Relaxed point defects in Hf2C (P-3m1)

Each is one defect in a periodic cell, named by the atoms that it adds and removes. Nearby atoms may have rearranged, and its site needn't be the most stable one. Unless it was free, the lattice is the bulk crystal's, which may come from another functional.

One interstitial He atom (C18HeHf36, net moment 3 μB), relaxed in r2SCAN with the lattice free:
55
Lattice="-4.9275 -8.5346 -0.0003 -4.9275 8.5346 0.0003 0 28.4482 -10.6227" pbc="T T T"
C -4.928 19.95 -10.576
C -6.552 22.763 -10.576
C -8.193 25.63 -10.599
C -4.911 25.63 -10.599
C -6.552 28.472 -10.599
C -3.249 28.484 -10.576
Hf -4.822 21.886 -9.388
Hf -3.265 24.679 -9.362
Hf -1.625 27.425 -9.388
Hf -6.552 30.372 -9.362
Hf -3.355 30.42 -9.388
Hf -4.912 33.214 -9.362
Hf -6.552 24.676 -9.345
Hf -8.199 27.528 -9.345
Hf -4.906 27.528 -9.345
He -6.552 20.888 -8.507
Hf -4.905 12.349 -6.538
Hf -6.552 15.198 -6.548
Hf -3.262 15.196 -6.538
Hf -8.196 18.049 -6.538
Hf -4.909 18.049 -6.538
Hf -1.625 18.043 -6.539
Hf -3.272 20.884 -6.538
Hf -4.915 23.731 -6.537
Hf -6.552 20.887 -6.45
C -4.91 8.56 -5.286
C -6.552 11.405 -5.286
C -3.267 11.405 -5.267
C -8.196 14.249 -5.294
C -4.909 14.249 -5.294
C -1.625 14.249 -5.268
C -6.552 17.096 -5.294
C -3.267 17.095 -5.286
C -4.91 19.939 -5.267
Hf -4.895 4.775 -4.003
Hf -6.552 7.614 -4.018
Hf -3.268 7.612 -4.025
Hf -1.625 10.44 -4.002
Hf -8.192 10.455 -4.018
Hf -4.912 10.455 -4.018
Hf -6.552 13.301 -4.024
Hf -3.282 13.31 -4.002
Hf -4.909 16.146 -4.024
Hf -4.916 -4.703 -1.254
Hf -3.281 -1.872 -1.255
Hf -8.187 0.962 -1.255
Hf -4.918 0.962 -1.255
Hf -6.552 3.819 -1.263
Hf -3.261 3.831 -1.254
Hf -4.896 6.663 -1.254
Hf -6.552 -1.871 -1.242
Hf -1.625 0.974 -1.232
C -8.174 2.882 -0.002
C -4.93 2.882 -0.002
C -6.552 5.692 -0.001
